Relaxed structures: Pm-3m SrTl(111) on R-3c Zr3O(0001)

1 cell of SrTl(111) on 1 of Zr3O(0001), with [01-1] along [1-210]; the film is strained by −1.1% and −1.1% in the plane and +0.7% along its normal. The learned potential PET-MAD placed the film on the substrate, for up to three pairs of terminations. DFT then relaxed up to 6 Å on each side of the interface, with the rest of the substrate held and the rest of the film rigid, and the same atoms of each slab alone.

The interface (5 O, 5 Sr, 5 Tl and 15 Zr atoms), relaxed in r2SCAN+rVV10:
30
Lattice="5.6436 0 0 -2.8218 4.8875 0 0 0 38.4" pbc="T T F"
O 2.824 1.626 7.164
Zr 3.704 0.042 8.168
Zr 1.01 1.647 8.173
Zr 3.751 3.182 8.175
O 0.004 3.254 9.446
Zr -0.888 1.625 10.692
Zr 1.851 3.298 10.699
Zr -0.966 4.83 10.695
O 0 0 11.979
Zr 3.785 0.039 13.274
Zr 0.963 1.591 13.274
Zr 3.718 3.258 13.274
O 2.824 1.629 14.579
Zr 1.936 0.005 15.869
Zr -0.965 1.678 15.873
Zr 1.862 3.215 15.871
O 0.003 3.266 17.13
Zr 0.929 1.649 18.404
Zr -1.854 3.276 18.406
Zr 0.942 4.885 18.391
Tl 2.802 4.884 20.88
Tl 2.813 1.619 20.951
Sr -0.012 3.254 21.938
Sr 5.63 0.005 24.296
Tl -0.008 3.26 25.473
Sr 2.829 1.621 26.591
Tl -2.816 4.882 27.8
Sr 0.004 3.251 28.93
Tl 2.82 1.627 30.129
Sr 2.82 4.881 31.263

The strained slab of Pm-3m SrTl(111) alone (5 Sr and 5 Tl atoms), relaxed in r2SCAN+rVV10:
10
Lattice="5.6436 0 0 -2.8218 4.8875 0 0 0 24" pbc="T T F"
Tl 0.02 0.007 6.864
Sr 0.018 3.259 7.651
Tl 2.839 1.627 8.621
Sr -2.809 4.886 10.194
Tl 0.013 3.26 11.357
Sr 2.836 1.626 12.464
Tl -2.809 4.887 13.673
Sr 0.01 3.255 14.803
Tl 2.827 1.631 16.002
Sr -2.816 4.886 17.136

The interface (5 O, 5 Sr, 5 Tl and 15 Zr atoms), relaxed in r2SCAN+rVV10:
30
Lattice="5.6436 0 0 -2.8218 4.8875 0 0 0 38.4" pbc="T T F"
Zr 0.932 4.859 7.65
Zr 0.948 1.639 7.657
Zr -1.857 3.268 7.652
O 0.003 3.255 8.947
Zr -0.89 1.628 10.18
Zr 1.849 3.297 10.192
Zr -0.962 4.829 10.191
O 5.641 0.003 11.47
Zr 3.785 0.039 12.769
Zr 0.963 1.591 12.769
Zr 3.718 3.258 12.769
O 2.82 1.632 14.074
Zr 1.924 0.003 15.373
Zr 4.672 1.671 15.377
Zr 1.856 3.223 15.374
O -0.002 3.261 16.64
Zr 0.873 1.604 17.904
Zr -1.88 3.331 17.907
Zr 0.991 4.858 17.904
O 5.639 0.003 18.984
Tl 2.82 1.633 20.373
Tl -0.001 3.264 20.605
Sr 5.638 0.007 21.395
Sr 2.819 1.627 23.772
Tl -2.812 4.879 24.97
Sr 0.024 3.24 26.069
Tl 2.845 1.613 27.278
Sr -2.801 4.869 28.408
Tl 0.016 3.245 29.608
Sr 2.838 1.612 30.741

The interface (5 O, 5 Sr, 5 Tl and 15 Zr atoms), relaxed in r2SCAN+rVV10:
30
Lattice="5.6436 0 0 -2.8218 4.8875 0 0 0 38.4" pbc="T T F"
O 2.824 1.626 7.274
Zr 3.704 0.042 8.279
Zr 1.01 1.647 8.284
Zr 3.751 3.182 8.286
O 0.004 3.254 9.557
Zr -0.888 1.625 10.803
Zr 1.851 3.298 10.81
Zr -0.966 4.83 10.806
O 0 0 12.089
Zr 3.785 0.039 13.384
Zr 0.963 1.591 13.384
Zr 3.718 3.258 13.384
O 2.818 1.63 14.682
Zr 1.926 0.009 15.977
Zr -0.962 1.674 15.956
Zr 1.844 3.214 15.96
O -0.017 3.279 17.247
Zr 0.9 1.662 18.514
Zr 3.717 3.174 18.48
Zr 1.012 4.848 18.517
Tl 1.814 3.248 21.031
Sr -1.016 4.853 21.355
Sr 4.628 1.571 23.1
Tl -1 4.825 24.592
Sr 1.806 3.197 25.395
Tl 4.62 1.566 26.708
Sr -1.021 4.822 27.881
Tl 1.803 3.197 29.438
Sr 4.622 1.57 30.402
Tl -1.026 4.834 31.206

The strained slab of Pm-3m SrTl(111) alone (5 Sr and 5 Tl atoms), relaxed in r2SCAN+rVV10:
10
Lattice="5.6436 0 0 -2.8218 4.8875 0 0 0 24" pbc="T T F"
Sr -1.057 4.82 6.856
Tl 1.768 3.193 7.994
Sr 4.591 1.557 9.185
Tl -1.05 4.814 10.326
Sr 1.77 3.184 11.566
Tl 4.592 1.555 12.647
Sr -1.05 4.811 13.82
Tl 1.774 3.186 15.377
Sr 4.594 1.559 16.341
Tl -1.055 4.822 17.144
